Relaxed crystal structures

Pb3Zn3TeO6(PO4)2 (P321), relaxed in r2SCAN:
{"group": "P321", "cell": {"a": 8.402, "c": 5.195}, "sites": [["Pb", "3e", 0.4063, 0, 0], ["Zn", "3f", 0.7506, 0, 0.5], ["P", "2d", "1/3", "2/3", 0.4525], ["Te", "1a", 0, 0, 0], ["O", "2d", "1/3", "2/3", 0.7458], ["O", "6g", 0.0923, 0.2165, 0.7883], ["O", "6g", 0.2006, 0.7268, 0.3382]]}

Pb3ZnGe5O14 (P321), relaxed in r2SCAN:
{"group": "P321", "cell": {"a": 8.349, "c": 5.178}, "sites": [["Pb", "3e", 0.4015, 0, 0], ["Ge", "3f", 0.7542, 0, 0.5], ["Ge", "2d", "1/3", "2/3", 0.4905], ["Zn", "1a", 0, 0, 0], ["O", "2d", "1/3", "2/3", 0.8197], ["O", "6g", 0.097, 0.2246, 0.7474], ["O", "6g", 0.1586, 0.6967, 0.3393]]}

Pb3ZnGe3Si2O14 (P321), relaxed in r2SCAN:
{"group": "P321", "cell": {"a": 8.254, "c": 5.145}, "sites": [["Pb", "3e", 0.4056, 0, 0], ["Ge", "3f", 0.7487, 0, 0.5], ["Si", "2d", "1/3", "2/3", 0.4849], ["Zn", "1a", 0, 0, 0], ["O", "2d", "1/3", "2/3", 0.793], ["O", "6g", 0.1017, 0.2278, 0.7502], ["O", "6g", 0.1656, 0.6928, 0.3504]]}

Pb3ZnGe4SiO14 (P3), relaxed in r2SCAN:
{"group": "P3", "cell": {"a": 8.301, "c": 5.163}, "sites": [["Pb", "3d", 0.4058, 1.0037, 0.98], ["Ge", "3d", 0.7546, 0.0063, 0.4797], ["Ge", "1b", "1/3", "2/3", 0.4747], ["Si", "1c", "2/3", "1/3", 0.4979], ["Zn", "1a", 0, 0, -0.0217], ["O", "1b", "1/3", "2/3", 0.8046], ["O", "1c", "2/3", "1/3", 0.1905], ["O", "3d", 0.1055, 0.2277, 0.7297], ["O", "3d", 0.2248, 0.0936, 0.2319], ["O", "3d", 0.1503, 0.6848, 0.323], ["O", "3d", 0.7042, 0.1739, 0.6316]]}

Pb3ZnP5O9N5 (P1), relaxed in r2SCAN:
{"group": "P1", "cell": {"a": 8.144, "b": 8.2, "c": 4.907, "alpha": 90.57, "beta": 89.72, "gamma": 119.19}, "sites": [["Pb", "1a", 0.42, 0, 0], ["Pb", "1a", -0.0191, 0.3667, -0.0095], ["Pb", "1a", 0.5842, 0.5692, 0.0104], ["Zn", "1a", -0.0009, -0.0226, 0.008], ["P", "1a", 0.7177, -0.0196, 0.5103], ["P", "1a", -0.0058, 0.6992, 0.5181], ["P", "1a", 0.2818, 0.2638, 0.5112], ["P", "1a", 0.3397, 0.6492, 0.5038], ["P", "1a", 0.6676, 0.3155, 0.538], ["O", "1a", 0.3258, 0.6442, 0.8135], ["O", "1a", 0.6617, 0.3098, 0.2244], ["O", "1a", 0.1323, 0.2111, 0.7351], ["O", "1a", 0.7701, 0.8831, 0.7301], ["O", "1a", 0.0964, 0.8466, 0.7348], ["O", "1a", 0.2319, 0.1244, 0.2741], ["O", "1a", 0.9197, 0.7465, 0.2665], ["O", "1a", 0.8516, 0.0614, 0.2665], ["O", "1a", 0.1564, 0.6564, 0.3865], ["N", "1a", 0.3262, 0.463, 0.3715], ["N", "1a", 0.5125, 0.8329, 0.3789], ["N", "1a", 0.7059, 0.1535, 0.6686], ["N", "1a", 0.4713, 0.2885, 0.6688], ["N", "1a", 0.839, 0.5097, 0.6599]]}

Pb3ZnSi5O14 (P321), relaxed in r2SCAN:
{"group": "P321", "cell": {"a": 8.217, "c": 4.999}, "sites": [["Pb", "3e", 0.391, 0, 0], ["Si", "3f", 0.7338, 0, 0.5], ["Si", "2d", "1/3", "2/3", 0.4975], ["Zn", "1a", 0, 0, 0], ["O", "2d", "1/3", "2/3", 0.8139], ["O", "6g", 0.1252, 0.2308, 0.743], ["O", "6g", 0.1613, 0.6884, 0.3644]]}

Pb3ZnTi3Ge2O14 (P321), relaxed in r2SCAN:
{"group": "P321", "cell": {"a": 8.328, "c": 5.273}, "sites": [["Pb", "3e", 0.4072, 0, 0], ["Ti", "3f", 0.7707, 0, 0.5], ["Ge", "2d", "1/3", "2/3", 0.4802], ["Zn", "1a", 0, 0, 0], ["O", "2d", "1/3", "2/3", 0.8061], ["O", "6g", 0.0647, 0.2111, 0.739], ["O", "6g", 0.1569, 0.6969, 0.3391]]}

PbBi2Zn2Ge4O14 (C2), relaxed in r2SCAN:
{"group": "C2", "cell": {"a": 14.992, "b": 8.13, "c": 5.145, "beta": 92.8}, "sites": [["Pb", "2a", 0, 0.402, 0], ["Bi", "4c", 0.1778, 0.7613, -0.0045], ["Zn", "2a", 0, -0.0099, 0], ["Zn", "2b", 0, 0.7579, 0.5], ["Ge", "4c", 0.375, 0.5982, 0.5176], ["Ge", "4c", 0.3275, -0.0203, 0.4692], ["O", "4c", 0.3309, 1.0001, 0.8024], ["O", "4c", 0.1029, 0.9538, 0.7202], ["O", "4c", 0.9299, 0.8172, 0.7914], ["O", "4c", 0.9519, 0.1692, 0.7531], ["O", "4c", 0.3369, 0.7782, 0.3424], ["O", "4c", 0.2229, 0.0375, 0.3162], ["O", "4c", 0.405, 0.101, 0.3065]]}

Pb3ZnW3O12(OH)2 (R-3m), relaxed in r2SCAN:
{"group": "R-3m", "cell": {"a": 7.449, "c": 18.037}, "sites": [["Pb", "9e", 0.5, 0, 0], ["W", "9d", 0.5, 0, 0.5], ["Zn", "3a", 0, 0, 0], ["O", "18h", 0.8639, 0.1361, 0.0651], ["O", "18h", 0.1201, 0.8799, 0.1844], ["O", "6c", 0, 0, 0.3961], ["H", "6c", 0, 0, 0.4493]]}

Pb3ZnTiGe4O14 (C2), relaxed in r2SCAN:
{"group": "C2", "cell": {"a": 14.681, "b": 8.106, "c": 5.305, "beta": 92.42}, "sites": [["Pb", "2a", 0, 0.405, 0], ["Pb", "4c", 0.1936, 0.7613, 0.0007], ["Zn", "2a", 0, -0.0163, 0], ["Ti", "2b", 0, 0.7641, 0.5], ["Ge", "4c", 0.3759, 0.596, 0.5307], ["Ge", "4c", 0.3324, 0.9743, 0.487], ["O", "4c", 0.3283, -0.0137, 0.8088], ["O", "4c", 0.0905, 0.9432, 0.6766], ["O", "4c", 0.935, 0.8084, 0.7841], ["O", "4c", 0.9468, 0.1659, 0.7759], ["O", "4c", 0.3438, 0.7749, 0.3491], ["O", "4c", 0.2282, 0.0353, 0.3285], ["O", "4c", 0.417, 0.0942, 0.3488]]}

Pb3ZnGe5O14 (C2), relaxed in PBEsol:
{"group": "C2", "cell": {"a": 14.542, "b": 8.023, "c": 5.293, "beta": 92.28}, "sites": [["Pb", "2a", 0, 0.405, 0], ["Pb", "4c", 0.1964, 0.7562, 0.0025], ["Zn", "2a", 0, 0.972, 0], ["Ge", "2b", 0, 0.762, 0.5], ["Ge", "4c", 0.377, 0.591, 0.5291], ["Ge", "4c", 0.3345, 0.9724, 0.4883], ["O", "4c", 0.327, 0.9757, 0.812], ["O", "4c", 0.0924, 0.9322, 0.6796], ["O", "4c", 0.9355, 0.7965, 0.7775], ["O", "4c", 0.9498, 0.1595, 0.774], ["O", "4c", 0.345, 0.7714, 0.3416], ["O", "4c", 0.2299, 0.0373, 0.3247], ["O", "4c", 0.4206, 0.0924, 0.3457]]}

Pb3ZnGe5O14 (P321), relaxed in PBEsol:
{"group": "P321", "cell": {"a": 8.293, "c": 5.195}, "sites": [["Pb", "3e", 0.4063, 0, 0], ["Ge", "3f", 0.7588, 0, 0.5], ["Ge", "2d", "1/3", "2/3", 0.4895], ["Zn", "1a", 0, 0, 0], ["O", "2d", "1/3", "2/3", 0.8197], ["O", "6g", 0.0906, 0.2234, 0.7462], ["O", "6g", 0.1567, 0.6962, 0.3351]]}

Pb3ZnTiGe4O14 (C2), relaxed in PBEsol:
{"group": "C2", "cell": {"a": 14.618, "b": 8.08, "c": 5.291, "beta": 92.61}, "sites": [["Pb", "2a", 0, 0.405, 0], ["Pb", "4c", 0.1952, 0.7595, -0.0006], ["Zn", "2a", 0, 0.9805, 0], ["Ti", "2b", 0, 0.7588, 0.5], ["Ge", "4c", 0.3768, 0.5903, 0.5292], ["Ge", "4c", 0.3321, 0.9689, 0.486], ["O", "4c", 0.3276, 0.9796, 0.8104], ["O", "4c", 0.0917, 0.9356, 0.6816], ["O", "4c", 0.9343, 0.8066, 0.7812], ["O", "4c", 0.9499, 0.164, 0.7713], ["O", "4c", 0.3418, 0.7685, 0.3429], ["O", "4c", 0.2278, 0.0326, 0.3214], ["O", "4c", 0.418, 0.088, 0.3464]]}

Pb3ZnSnGe4O14 (C2), relaxed in PBEsol:
{"group": "C2", "cell": {"a": 14.775, "b": 8.136, "c": 5.37, "beta": 92.98}, "sites": [["Pb", "2a", 0, 0.405, 0], ["Pb", "4c", 0.1966, 0.7535, 0.0064], ["Zn", "2a", 0, 0.9836, 0], ["Sn", "2b", 0, 0.7683, 0.5], ["Ge", "4c", 0.3747, 0.5934, 0.5371], ["Ge", "4c", 0.3321, 0.9706, 0.4846], ["O", "4c", 0.3305, 0.9841, 0.8045], ["O", "4c", 0.0943, 0.9426, 0.6783], ["O", "4c", 0.9303, 0.8114, 0.7995], ["O", "4c", 0.9489, 0.1652, 0.7738], ["O", "4c", 0.34, 0.7692, 0.3512], ["O", "4c", 0.2288, 0.034, 0.3218], ["O", "4c", 0.4159, 0.0852, 0.3348]]}

Pb3ZnSnGe4O14 (C2), relaxed in r2SCAN:
{"group": "C2", "cell": {"a": 14.815, "b": 8.16, "c": 5.387, "beta": 92.66}, "sites": [["Pb", "2a", 0, 0, 0], ["Pb", "4c", 0.1949, 0.6503, 0.008], ["Zn", "2a", 0, 0.4195, 0], ["Sn", "2b", 0, 0.6321, 0.5], ["Ge", "4c", 0.1257, 0.3057, 0.4619], ["Ge", "4c", 0.1678, 0.9292, 0.5145], ["O", "4c", 0.0541, 0.2383, 0.2208], ["O", "4c", 0.0683, 0.5941, 0.198], ["O", "4c", 0.0851, 0.8132, 0.6611], ["O", "4c", 0.0921, 0.4554, 0.6714], ["O", "4c", 0.1576, 0.1295, 0.6433], ["O", "4c", 0.1694, 0.9152, 0.1973], ["O", "4c", 0.2288, 0.3691, 0.3292]]}

Pb3ZnSnGe4O14 (C2), relaxed in r2SCAN:
{"group": "C2", "cell": {"a": 14.822, "b": 8.485, "c": 5.191, "beta": 91.08}, "sites": [["Pb", "2a", 0, 0.415, 0], ["Pb", "4c", 0.1926, 0.744, 0.0056], ["Sn", "2a", 0, -0.0244, 0], ["Zn", "2b", 0, 0.7301, 0.5], ["Ge", "4c", 0.3721, 0.5926, 0.5131], ["Ge", "4c", 0.3347, -0.0309, 0.4768], ["O", "4c", 0.3426, 0.9891, 0.8052], ["O", "4c", 0.1061, 0.9646, 0.7406], ["O", "4c", 0.932, 0.8176, 0.7805], ["O", "4c", 0.9469, 0.1496, 0.7608], ["O", "4c", 0.3426, 0.7735, 0.3568], ["O", "4c", 0.2285, 0.0264, 0.3399], ["O", "4c", 0.4137, 0.0823, 0.3095]]}

Pb3ZnSnGe4O14 (P1), relaxed in r2SCAN:
{"group": "P1", "cell": {"a": 8.444, "b": 8.587, "c": 5.204, "alpha": 89.23, "beta": 91.32, "gamma": 121.21}, "sites": [["Pb", "1a", 0.405, 0, 0], ["Pb", "1a", 1, 0.3818, -0.0164], ["Pb", "1a", 0.5309, 0.5238, 0.9862], ["Sn", "1a", 0.9706, -0.0417, -0.0135], ["Ge", "1a", 0.755, -0.0075, 0.5227], ["Ge", "1a", 0.9859, 0.716, 0.4799], ["Zn", "1a", 0.2152, 0.2125, 0.4795], ["Ge", "1a", 0.3251, 0.6431, 0.4681], ["Ge", "1a", 0.6431, 0.3025, 0.5131], ["O", "1a", 0.3002, 0.5985, 0.7931], ["O", "1a", 0.6313, 0.2918, 0.1841], ["O", "1a", 0.0195, 0.1616, 0.7246], ["O", "1a", 0.8559, 0.7368, 0.2315], ["O", "1a", 0.7376, 0.8296, 0.7535], ["O", "1a", 0.8788, 0.0821, 0.2361], ["O", "1a", 0.0961, 0.8728, 0.7263], ["O", "1a", 0.2102, 0.0741, 0.1842], ["O", "1a", 0.1544, 0.6858, 0.3294], ["O", "1a", 0.4474, 0.2687, 0.6725], ["O", "1a", 0.285, 0.4493, 0.2994], ["O", "1a", 0.8339, 0.5081, 0.6396], ["O", "1a", 0.5294, 0.8376, 0.3618], ["O", "1a", 0.6941, 0.1448, 0.6606]]}
